Relaxed structures from a DFT study of Sn on Al's site in AlN (P63mc)

They can include metastable forms and reference structures, such as a clean host or a free molecule. Learned potentials proposed many of the starting structures, and made any amorphous part.

A periodic cell (Al79N80Sn, net moment 1 μB), relaxed in HSE06:
160
Lattice="-12.4285 0 0 6.2142 -5.3817 9.9579 -1.5536 13.4542 0" pbc="T T T"
Al -9.32 1.814 0.002
Al -3.114 1.798 -0.001
Al -10.877 4.489 0
Al -7.758 4.485 0.002
Al -1.572 4.508 0.001
Al -9.307 7.148 0.004
Al -12.427 7.171 0
Al -6.209 7.177 0
Al -3.113 7.179 -0.001
Al -1.551 9.85 0.007
Al -4.657 9.872 0.002
Sn -12.291 12.634 0.05
Al -6.205 12.558 0.001
Al -3.118 12.566 0.009
N -7.775 -0.909 1.906
N -4.661 -0.896 1.899
N -1.555 -0.9 1.908
N -9.336 1.796 1.912
N -6.223 1.784 1.895
N -3.107 1.789 1.9
N 0.001 1.796 1.902
N -10.878 4.485 1.903
N -7.768 4.484 1.904
N -4.663 4.479 1.901
N -1.556 4.487 1.9
N -9.319 7.167 1.904
N -6.212 7.175 1.903
N -3.109 7.172 1.9
N 0.002 7.179 1.9
N -10.874 9.868 1.895
N -7.768 9.864 1.901
N -4.661 9.869 1.903
N -1.555 9.866 1.905
N -10.915 -0.918 2.198
Al -7.78 0.89 2.49
Al -4.665 0.896 2.487
Al -1.553 0.896 2.497
Al -9.323 3.593 2.493
Al -6.219 3.579 2.481
Al -3.105 3.584 2.483
Al -0.003 3.594 2.494
Al -10.876 6.278 2.492
Al -7.764 6.276 2.491
Al -4.661 6.274 2.486
Al -1.551 6.279 2.485
Al -9.321 8.963 2.484
Al -6.214 8.969 2.487
Al -3.109 8.964 2.483
Al 0 8.972 2.495
Al -7.767 11.661 2.486
Al -4.668 11.664 2.491
Al -10.883 0.925 2.566
Al -10.856 11.641 2.561
Al -1.605 11.631 2.576
N -9.304 -1.809 4.443
N -6.216 -1.785 4.382
N -3.113 -1.786 4.385
N -7.775 0.896 4.393
N -4.663 0.897 4.388
N -1.551 0.895 4.397
N 1.55 0.923 4.447
N -9.321 3.593 4.395
N -6.22 3.578 4.377
N -3.099 3.581 4.379
N -0.001 3.591 4.394
N -7.763 6.279 4.393
N -4.659 6.273 4.389
N -1.546 6.276 4.381
N 1.555 6.278 4.391
N -9.329 8.964 4.379
N -6.216 8.973 4.39
N -3.105 8.967 4.376
N -0.001 8.97 4.396
N -0.037 -1.814 4.457
Al -4.66 4.464 4.949
Al -7.762 -0.894 4.997
Al -4.664 -0.896 4.979
Al -1.571 -0.894 5.008
Al 1.544 -0.901 4.969
Al -9.317 1.804 5
Al -6.217 1.789 4.977
Al -3.108 1.791 4.978
Al -0.01 1.804 5.005
Al -7.764 4.482 4.973
Al -1.555 4.486 4.978
Al 1.554 4.486 4.983
Al -9.321 7.175 4.973
Al -6.209 7.177 4.973
Al -3.097 7.176 4.956
Al 0.002 7.173 4.98
Al -7.782 9.875 4.953
Al -4.652 9.874 4.958
Al -1.559 9.85 5.004
Al 1.555 9.854 5.001
N -6.244 -3.568 6.837
N -3.088 -3.574 6.846
N -4.657 4.447 6.832
N -3.084 7.182 6.843
N 0.004 -3.597 6.895
N 3.103 -3.594 6.895
N -7.771 -0.887 6.89
N -4.662 -0.9 6.88
N -1.559 -0.892 6.898
N 1.55 -0.896 6.881
N -6.215 1.788 6.878
N -3.105 1.785 6.876
N -0.005 1.8 6.898
N 3.111 1.801 6.895
N -7.761 4.484 6.875
N -1.553 4.485 6.879
N 1.557 4.487 6.884
N -9.316 7.179 6.874
N -6.196 7.184 6.886
N 0.007 7.173 6.879
Al -4.616 6.241 7.38
Al -7.763 6.279 7.442
Al -6.223 9.024 7.384
Al -6.22 -1.786 7.469
Al -3.108 -1.793 7.478
Al -0.001 -1.796 7.467
Al 3.103 -1.792 7.466
Al -7.768 0.902 7.476
Al -4.659 0.895 7.468
Al -1.554 0.897 7.481
Al 1.553 0.897 7.467
Al -6.208 3.582 7.458
Al -3.102 3.577 7.464
Al 0.002 3.593 7.476
Al 3.111 3.593 7.473
Al -1.548 6.279 7.469
Al 1.559 6.281 7.469
Al -3.11 8.966 7.458
Al 0 8.963 7.478
Al 3.108 8.973 7.466
N -4.712 -4.237 9.235
N -4.467 6.109 9.228
N -7.805 6.256 9.348
N -1.559 -4.488 9.358
N 1.553 -4.487 9.375
N 4.659 -4.478 9.371
N -3.096 -1.772 9.377
N 0.002 -1.799 9.371
N 3.103 -1.79 9.37
N -6.241 -1.742 9.368
N -4.658 0.898 9.369
N -1.539 0.89 9.377
N 1.554 0.896 9.371
N 4.654 0.913 9.374
N -3.072 3.538 9.366
N -6.209 3.582 9.365
N 0.01 3.59 9.374
N 3.108 3.591 9.374
N -1.526 6.278 9.37
N 1.561 6.283 9.37
Al -4.619 4.413 9.948
Al -0.004 -3.593 9.951
Al -6.256 -3.517 9.955
Al 1.55 -0.898 9.956
Al -1.546 4.481 9.955
Al -3.088 7.166 9.955

A periodic cell (Al79N80Sn, charge +1), relaxed in HSE06:
160
Lattice="-12.4285 0 0 6.2142 -5.3817 9.9579 -1.5536 13.4542 0" pbc="T T T"
Al -12.419 1.805 0.005
Al -9.323 1.791 0.005
Al -6.222 1.807 0.001
Al -3.108 1.807 0
Al -10.873 4.484 0.006
Al -7.778 4.474 0.004
Al -4.661 4.482 -0.001
Al -1.545 4.474 0.003
Al -6.241 7.122 0.003
Al -3.081 7.121 0.002
Al -12.42 7.169 0.001
Al -9.33 7.17 0.002
Al -10.875 9.866 0.001
Al -7.825 9.87 0.004
Al -1.497 9.869 0.004
Al -12.424 12.559 0.001
Al -9.326 12.561 0.001
Al -6.247 12.61 0.005
Al -3.074 12.609 0.005
N -10.878 -0.902 1.899
N -7.764 -0.9 1.899
N -4.656 -0.898 1.899
N -1.558 -0.899 1.899
N -9.321 1.792 1.905
N -6.214 1.794 1.9
N -3.108 1.794 1.899
N 0 1.794 1.905
N -10.874 4.485 1.909
N -7.769 4.483 1.905
N -4.66 4.49 1.898
N -1.552 4.483 1.904
N -9.321 7.177 1.904
N -6.214 7.181 1.898
N -3.107 7.181 1.897
N 0.001 7.176 1.903
N -10.875 9.867 1.899
N -7.763 9.864 1.898
N -1.558 9.864 1.898
N -4.661 9.867 2.025
Al -10.874 0.894 2.487
Al -7.766 0.896 2.488
Al -4.662 0.905 2.494
Al -1.554 0.904 2.492
Al -9.322 3.585 2.494
Al -6.213 3.588 2.488
Al -3.109 3.588 2.488
Al 0.002 3.588 2.494
Al -10.875 6.278 2.494
Al -7.772 6.275 2.49
Al -4.66 6.278 2.495
Al -1.55 6.275 2.49
Al -6.249 8.949 2.544
Al -3.072 8.949 2.543
Al -9.327 8.97 2.493
Al 0.006 8.97 2.492
Al -10.874 11.662 2.49
Al -7.769 11.662 2.496
Al -4.661 11.702 2.544
Al -1.553 11.662 2.496
N -9.321 -1.793 4.389
N -6.21 -1.794 4.392
N -3.108 -1.788 4.418
N -0.004 -1.794 4.392
N -7.764 0.894 4.386
N -4.661 0.895 4.39
N -1.558 0.894 4.388
N 1.553 0.892 4.385
N -9.322 3.587 4.401
N -6.211 3.587 4.386
N -3.11 3.586 4.386
N 0 3.588 4.401
N -7.763 6.282 4.386
N -4.661 6.282 4.392
N -1.558 6.282 4.386
N 1.554 6.281 4.401
N -9.32 8.976 4.389
N -6.219 8.967 4.418
N -3.103 8.967 4.418
N -0.002 8.976 4.389
Al -7.767 -0.899 4.978
Al -4.666 -0.891 4.995
Al -1.55 -0.894 4.994
Al 1.554 -0.899 4.979
Al -9.319 1.782 4.965
Al -6.214 1.793 4.976
Al -3.109 1.793 4.978
Al -0.001 1.784 4.966
Al -7.759 4.487 4.965
Al -4.661 4.484 4.975
Al -1.563 4.487 4.966
Al 1.554 4.485 4.978
Al -9.313 7.183 4.968
Al -6.213 7.17 4.994
Al -3.108 7.17 4.994
Al -0.008 7.183 4.968
Al -7.772 9.872 4.994
Al -4.661 9.867 4.999
Al -1.549 9.872 4.994
Al 1.554 9.87 4.979
N -6.211 -3.584 6.887
N -3.108 -3.589 6.891
N -0.002 -3.583 6.887
N 3.108 -3.587 6.879
N -7.765 -0.903 6.878
N -4.661 -0.896 6.889
N -1.555 -0.9 6.887
N 1.553 -0.9 6.88
N -6.213 1.793 6.878
N -3.108 1.793 6.879
N -0.004 1.779 6.866
N 3.111 1.778 6.865
N -7.755 4.49 6.865
N -4.66 4.487 6.875
N -1.566 4.49 6.866
N 1.554 4.486 6.909
N -9.309 7.187 6.868
N -6.213 7.174 6.889
N -3.108 7.175 6.889
N -0.012 7.187 6.867
Al -0.031 3.569 7.403
Al 3.139 3.568 7.402
Al 1.554 6.317 7.404
Al -6.212 -1.792 7.475
Al -3.11 -1.795 7.476
Al -0.001 -1.791 7.474
Al 3.109 -1.792 7.467
Al -7.76 0.887 7.461
Al -4.661 0.896 7.471
Al -1.561 0.89 7.466
Al 1.554 0.892 7.458
Al -6.206 3.585 7.46
Al -3.116 3.586 7.46
Al -7.765 6.28 7.463
Al -4.66 6.277 7.472
Al -1.556 6.281 7.463
Al -6.214 8.97 7.475
Al -3.108 8.971 7.474
Al -0.003 8.982 7.465
Al 3.111 8.981 7.466
N -0.11 3.524 9.316
N 3.217 3.524 9.316
N 1.553 6.41 9.317
N -4.662 -4.488 9.375
N -1.553 -4.484 9.374
N 1.547 -4.459 9.365
N 4.667 -4.46 9.367
N -6.208 -1.793 9.374
N -3.112 -1.8 9.375
N -0.003 -1.785 9.373
N 3.108 -1.786 9.369
N -4.66 0.893 9.372
N -1.571 0.881 9.368
N 1.553 0.905 9.366
N 4.677 0.88 9.365
N -6.198 3.581 9.363
N -3.124 3.582 9.363
N -7.775 6.275 9.37
N -4.66 6.276 9.372
N -1.547 6.276 9.37
Sn 1.554 4.487 9.942

A periodic cell (Al79N80Sn, charge -1), relaxed in HSE06:
160
Lattice="-12.4285 0 0 6.2142 -5.3817 9.9579 -1.5536 13.4542 0" pbc="T T T"
Al -3.11 1.797 0.005
Al -4.659 4.495 0.004
Al -1.552 4.476 0.005
Al -12.43 7.177 0
Al -9.322 7.182 0.002
Al -10.874 9.866 0.008
Al -7.78 9.853 0.001
Al -1.541 9.851 0
Al -6.211 12.579 0.005
Al -3.113 12.577 0.004
Sn -4.653 9.867 0.114
N -10.885 -0.91 1.894
N -7.758 -0.905 1.898
N -4.643 -0.902 1.914
N -1.572 -0.905 1.911
N -9.32 1.785 1.885
N -6.214 1.794 1.894
N -3.11 1.796 1.905
N 0.001 1.789 1.893
N -10.871 4.485 1.892
N -7.769 4.482 1.891
N -4.659 4.5 1.903
N -1.557 4.483 1.902
N -9.32 7.181 1.902
N -6.213 7.194 1.905
N -3.108 7.195 1.902
N -0.002 7.178 1.901
N -10.875 9.866 1.903
N -7.751 9.855 1.909
N -1.57 9.854 1.908
Al -10.875 0.886 2.468
Al -7.763 0.891 2.476
Al -4.663 0.897 2.496
Al -1.556 0.895 2.488
Al -9.32 3.58 2.471
Al -6.212 3.59 2.476
Al -3.112 3.59 2.489
Al 0.002 3.585 2.474
Al -10.874 6.281 2.48
Al -7.763 6.279 2.479
Al -4.66 6.299 2.502
Al -1.56 6.281 2.485
Al -9.319 8.976 2.495
Al -0.003 8.975 2.493
Al -1.571 11.65 2.498
Al -10.875 11.66 2.484
Al -7.752 11.651 2.5
Al -6.239 8.955 2.642
Al -3.087 8.956 2.638
Al -4.662 11.688 2.644
N -4.664 9.867 2.816
N -9.32 -1.791 4.389
N -6.212 -1.794 4.406
N -0.004 -1.794 4.404
N -7.763 0.893 4.375
N -4.676 0.919 4.397
N -1.545 0.916 4.384
N 1.555 0.885 4.363
N -9.322 3.576 4.372
N -6.213 3.589 4.374
N -3.113 3.584 4.383
N 0.006 3.585 4.374
N -7.774 6.259 4.37
N -4.661 6.279 4.405
N -1.55 6.258 4.374
N 1.554 6.284 4.38
N -9.339 8.98 4.388
N 0.017 8.98 4.387
N -3.109 -1.653 4.539
N -6.336 8.897 4.537
N -2.988 8.898 4.535
Al -4.662 9.865 4.789
Al -9.323 1.776 4.946
Al -7.766 4.481 4.949
Al -7.767 -0.896 4.979
Al -4.682 -0.86 5.034
Al -1.534 -0.861 5.032
Al 1.554 -0.899 4.977
Al -6.223 1.805 4.977
Al -3.107 1.792 4.979
Al 0.01 1.789 4.951
Al -4.662 4.482 4.978
Al -1.556 4.478 4.953
Al 1.556 4.487 4.95
Al -6.235 7.138 5.031
Al -3.088 7.139 5.032
Al -9.309 7.184 4.953
Al -0.013 7.183 4.954
Al -7.804 9.868 5.035
Al -1.519 9.867 5.033
Al 1.553 9.869 4.984
N -3.108 -3.59 6.833
N 0.007 1.773 6.838
N 3.106 1.768 6.831
N -7.752 4.492 6.835
N -1.567 4.49 6.839
N 1.556 4.485 6.848
N -9.299 7.187 6.84
N -0.022 7.187 6.841
N -6.236 -3.572 6.923
N 0.021 -3.572 6.922
N 3.107 -3.59 6.887
N -7.772 -0.896 6.881
N -4.685 -0.879 6.924
N -1.531 -0.883 6.921
N 1.56 -0.898 6.88
N -6.221 1.799 6.881
N -3.104 1.794 6.883
N -4.661 4.474 6.879
N -6.214 7.144 6.921
N -3.108 7.145 6.922
Al -3.108 -1.808 7.424
Al -0.02 3.573 7.386
Al 3.132 3.569 7.379
Al 1.554 6.31 7.382
Al -6.202 8.973 7.426
Al -3.119 8.974 7.426
Al -6.225 -1.787 7.493
Al 0.011 -1.786 7.491
Al 3.107 -1.795 7.472
Al -7.773 0.897 7.467
Al -4.664 0.909 7.483
Al -1.546 0.906 7.481
Al 1.556 0.898 7.455
Al -6.22 3.592 7.468
Al -3.103 3.59 7.467
Al -7.778 6.269 7.47
Al -4.661 6.262 7.491
Al -1.544 6.269 7.471
Al 0.003 8.965 7.483
Al 3.103 8.965 7.484
N -0.148 3.5 9.227
N 3.265 3.493 9.217
N 1.551 6.459 9.223
N -4.661 -4.492 9.354
N -1.553 -4.488 9.354
N 1.545 -4.466 9.381
N 4.667 -4.466 9.382
N -6.213 -1.791 9.387
N -3.111 -1.803 9.352
N 0.005 -1.784 9.386
N 3.105 -1.791 9.373
N -4.66 0.905 9.379
N -1.566 0.884 9.379
N 1.555 0.905 9.362
N 4.672 0.874 9.37
N -6.197 3.589 9.37
N -3.123 3.591 9.369
N -7.784 6.269 9.373
N -4.66 6.273 9.386
N -1.539 6.271 9.375
Al -6.203 -3.588 9.947
Al -3.108 -3.596 9.932
Al -0.009 -3.583 9.948
Al -4.653 -0.897 9.944
Al -1.564 -0.906 9.946
Al -6.222 7.171 9.946
Al -3.1 7.175 9.948
Al -0.016 1.786 9.956
Al 3.126 1.784 9.952

A periodic cell (Al79N80Sn, charge +1), relaxed in HSE06:
160
Lattice="-12.4285 0 0 6.2142 -5.3817 9.9579 -1.5536 13.4542 0" pbc="T T T"
Al -12.46 1.847 0.005
Al -9.287 1.846 0.005
Al -6.208 1.795 0.001
Al -3.11 1.798 0.001
Al -10.874 4.498 0
Al -7.757 4.495 0.005
Al -4.66 4.482 0.005
Al -1.56 4.498 0.001
Al -12.427 7.173 -0.001
Al -9.311 7.165 0.003
Al -6.211 7.175 0.006
Al -3.116 7.165 0.004
Al -10.847 9.812 0.002
Al -1.579 9.813 0.003
Al -7.758 9.86 0.001
Al -4.667 9.861 0.002
Al -9.263 12.56 0.004
Al -6.213 12.557 0.001
Al -3.162 12.561 0.004
N -7.771 -0.899 1.898
N -4.659 -0.896 1.899
N -1.547 -0.899 1.898
N -9.324 1.792 1.899
N -6.215 1.789 1.899
N -3.102 1.791 1.899
N 0.006 1.793 1.899
N -10.874 4.485 1.899
N -7.766 4.485 1.905
N -4.658 4.483 1.906
N -1.551 4.485 1.9
N -9.319 7.174 1.904
N -6.212 7.176 1.909
N -3.107 7.174 1.905
N 0.002 7.181 1.898
N -10.873 9.872 1.897
N -7.766 9.867 1.903
N -4.659 9.868 1.904
N -1.551 9.872 1.898
N -10.873 -0.896 2.025
Al -10.874 0.939 2.544
Al -7.765 0.898 2.496
Al -4.659 0.898 2.49
Al -1.553 0.899 2.496
Al -9.321 3.595 2.492
Al -6.212 3.585 2.487
Al -3.103 3.587 2.488
Al 0 3.596 2.494
Al -10.875 6.279 2.488
Al -7.764 6.279 2.495
Al -4.66 6.276 2.494
Al -1.551 6.279 2.488
Al -9.316 8.966 2.49
Al -6.212 8.969 2.494
Al -3.109 8.966 2.49
Al 0.002 8.969 2.495
Al -10.838 11.64 2.543
Al -1.587 11.64 2.544
Al -7.761 11.661 2.492
Al -4.664 11.661 2.493
N -9.315 -1.796 4.418
N -6.214 -1.787 4.389
N -3.104 -1.787 4.389
N -0.003 -1.796 4.418
N -7.77 0.897 4.392
N -4.659 0.898 4.389
N -1.548 0.896 4.392
N 1.554 0.903 4.418
N -9.324 3.585 4.388
N -6.213 3.583 4.385
N -3.101 3.584 4.386
N 0.002 3.586 4.39
N -7.766 6.279 4.401
N -4.659 6.278 4.401
N -1.549 6.278 4.386
N 1.552 6.277 4.386
N -9.325 8.973 4.386
N -6.213 8.972 4.401
N -3.101 8.973 4.386
N 0.002 8.973 4.392
Al -7.762 -0.891 4.994
Al -4.659 -0.893 4.979
Al -1.556 -0.891 4.994
Al 1.555 -0.896 4.999
Al -9.316 1.797 4.994
Al -6.212 1.791 4.979
Al -3.104 1.792 4.978
Al -0.004 1.799 4.995
Al -7.767 4.475 4.966
Al -4.657 4.473 4.965
Al -1.551 4.484 4.976
Al 1.553 4.484 4.978
Al -9.329 7.178 4.966
Al -6.212 7.176 4.978
Al -3.097 7.178 4.966
Al 0.001 7.175 4.975
Al -7.774 9.874 4.968
Al -4.651 9.874 4.968
Al -1.551 9.861 4.994
Al 1.554 9.861 4.994
N -6.224 -3.576 6.867
N -3.094 -3.576 6.868
N 0.003 -3.589 6.889
N 3.107 -3.588 6.889
N -7.769 -0.892 6.887
N -4.659 -0.896 6.879
N -1.549 -0.893 6.887
N 1.554 -0.898 6.891
N -6.213 1.791 6.88
N -3.102 1.788 6.878
N 0.001 1.795 6.889
N 3.107 1.791 6.887
N -7.77 4.469 6.866
N -4.655 4.469 6.865
N -1.55 4.484 6.878
N 1.554 4.484 6.879
N -9.332 7.181 6.866
N -6.212 7.177 6.909
N -3.092 7.181 6.865
N 0.002 7.178 6.875
Al -7.798 6.26 7.403
Al -4.627 6.259 7.402
Al -6.213 9.008 7.404
Al -6.216 -1.782 7.465
Al -3.102 -1.782 7.466
Al 0.002 -1.793 7.475
Al 3.108 -1.792 7.474
Al -7.767 0.9 7.474
Al -4.657 0.899 7.467
Al -1.55 0.899 7.475
Al 1.553 0.896 7.476
Al -6.212 3.583 7.458
Al -3.098 3.578 7.461
Al 0.002 3.587 7.471
Al 3.101 3.58 7.466
Al -1.543 6.276 7.46
Al 1.547 6.277 7.46
Al -3.103 8.971 7.463
Al 0.002 8.968 7.472
Al 3.106 8.972 7.463
N -4.659 -4.354 9.317
N -7.876 6.215 9.316
N -4.55 6.215 9.316
N -1.559 -4.488 9.37
N 1.555 -4.487 9.372
N 4.669 -4.487 9.37
N -6.219 -1.769 9.365
N -3.099 -1.769 9.367
N 0.001 -1.797 9.375
N 3.109 -1.793 9.374
N -4.658 0.905 9.369
N -1.546 0.898 9.374
N 1.551 0.891 9.375
N 4.659 0.906 9.373
N -6.213 3.596 9.366
N -3.089 3.571 9.365
N 0.002 3.584 9.372
N 3.092 3.572 9.368
N -1.535 6.272 9.363
N 1.539 6.273 9.363
Sn -6.213 7.177 9.942

A periodic cell (Al79N80Sn, net moment 1 μB), relaxed in HSE06:
160
Lattice="-12.4285 0 0 6.2142 -5.3817 9.9579 -1.5536 13.4542 0" pbc="T T T"
Al -12.421 1.793 0.007
Al -9.327 1.792 0.002
Al -6.234 1.816 0.005
Al -3.11 1.797 0.004
Al -10.871 4.485 0.005
Al -7.775 4.487 0.004
Al -4.661 4.479 0.004
Al -1.54 4.456 0.009
Al -12.422 7.171 0.001
Al -9.319 7.18 0.007
Al -6.213 7.158 0.011
Al -10.867 9.866 0.006
Al -7.78 9.874 0.014
Al -1.536 9.855 0.002
Al -9.329 12.56 0.003
Al -6.257 12.627 0.002
Al -3.107 12.576 0.007
Sn -4.525 9.942 0.054
N -10.885 -0.908 1.9
N -7.769 -0.902 1.904
N -4.661 -0.896 1.906
N -1.569 -0.896 1.916
N -9.325 1.787 1.905
N -6.218 1.795 1.904
N -3.112 1.793 1.907
N -0.001 1.792 1.908
N -10.874 4.483 1.907
N -7.771 4.48 1.904
N -4.66 4.487 1.905
N -1.553 4.475 1.909
N -9.323 7.177 1.907
N -6.218 7.174 1.91
N -3.108 7.176 1.899
N -0.002 7.172 1.905
N -10.877 9.866 1.903
N -7.77 9.862 1.912
N -1.562 9.853 1.911
N -4.702 9.844 2.203
Al -10.881 0.887 2.485
Al -7.767 0.892 2.488
Al -4.665 0.902 2.499
Al -1.557 0.901 2.498
Al -9.323 3.582 2.49
Al -6.213 3.587 2.489
Al -3.109 3.586 2.496
Al 0.003 3.584 2.496
Al -10.876 6.277 2.491
Al -7.771 6.272 2.488
Al -4.662 6.28 2.5
Al -1.555 6.271 2.489
Al -9.33 8.972 2.495
Al 0 8.969 2.49
Al -10.88 11.659 2.492
Al -7.768 11.658 2.501
Al -1.567 11.652 2.494
Al -6.267 8.938 2.58
Al -3.09 8.949 2.566
Al -4.67 11.687 2.57
N -9.325 -1.795 4.392
N -6.213 -1.797 4.401
N -0.009 -1.796 4.398
N -7.761 0.889 4.383
N -4.663 0.899 4.399
N -1.555 0.901 4.399
N 1.546 0.887 4.381
N -9.321 3.581 4.393
N -6.208 3.584 4.385
N -3.107 3.586 4.395
N 0.004 3.587 4.398
N -7.767 6.275 4.381
N -4.663 6.278 4.4
N -1.563 6.272 4.384
N 1.551 6.281 4.394
N -9.329 8.977 4.39
N -3.091 8.953 4.447
N -0.003 8.977 4.387
N -3.112 -1.769 4.451
N -6.252 8.948 4.461
Al -7.77 -0.901 4.982
Al -4.672 -0.888 5.009
Al -1.55 -0.888 5.005
Al 1.549 -0.903 4.981
Al -9.322 1.772 4.953
Al -6.217 1.794 4.982
Al -3.108 1.794 4.988
Al 0.002 1.79 4.978
Al -7.759 4.484 4.96
Al -4.66 4.481 4.984
Al -1.554 4.483 4.978
Al 1.557 4.485 4.977
Al -9.314 7.182 4.963
Al -6.221 7.158 5.008
Al -3.108 7.162 5.006
Al -0.016 7.183 4.957
Al -7.786 9.868 5.012
Al -4.671 9.861 4.974
Al -1.549 9.869 5.002
Al 1.549 9.866 4.984
N 3.109 1.755 6.837
N -7.746 4.49 6.847
N -0.031 7.194 6.841
N -6.221 -3.584 6.902
N -3.112 -3.588 6.886
N -0.004 -3.579 6.895
N 3.104 -3.592 6.885
N -7.767 -0.907 6.881
N -4.667 -0.892 6.902
N -1.551 -0.891 6.899
N 1.552 -0.904 6.882
N -6.215 1.793 6.884
N -3.105 1.795 6.888
N 0.006 1.792 6.879
N -4.655 4.481 6.884
N -1.55 4.487 6.879
N 1.57 4.492 6.89
N -9.303 7.189 6.85
N -6.212 7.165 6.899
N -3.112 7.168 6.899
Al 3.15 3.549 7.384
Al 0.003 3.587 7.447
Al 1.544 6.332 7.388
Al -6.216 -1.795 7.485
Al -3.109 -1.795 7.472
Al -0.001 -1.79 7.481
Al 3.107 -1.797 7.472
Al -7.764 0.885 7.468
Al -4.66 0.901 7.48
Al -1.551 0.901 7.478
Al 1.558 0.89 7.463
Al -6.21 3.587 7.474
Al -3.103 3.589 7.473
Al -7.772 6.274 7.463
Al -4.662 6.271 7.482
Al -1.554 6.281 7.471
Al -6.216 8.967 7.471
Al -3.113 8.971 7.47
Al -0.007 8.976 7.474
Al 3.105 8.969 7.482
N 3.299 3.417 9.233
N 1.501 6.525 9.239
N -4.66 -4.491 9.375
N -1.559 -4.482 9.375
N 4.67 -4.464 9.381
N 1.526 -4.434 9.373
N -6.201 -1.802 9.381
N -3.108 -1.796 9.375
N -0.008 -1.779 9.379
N 3.108 -1.794 9.374
N 4.694 0.846 9.37
N -4.652 0.898 9.379
N -1.554 0.899 9.378
N 1.558 0.89 9.369
N -6.188 3.586 9.375
N -3.101 3.591 9.374
N -0.038 3.564 9.353
N -7.774 6.275 9.362
N -4.662 6.276 9.379
N -1.557 6.285 9.376
Al 3.147 1.721 9.953
Al -6.22 7.169 9.956
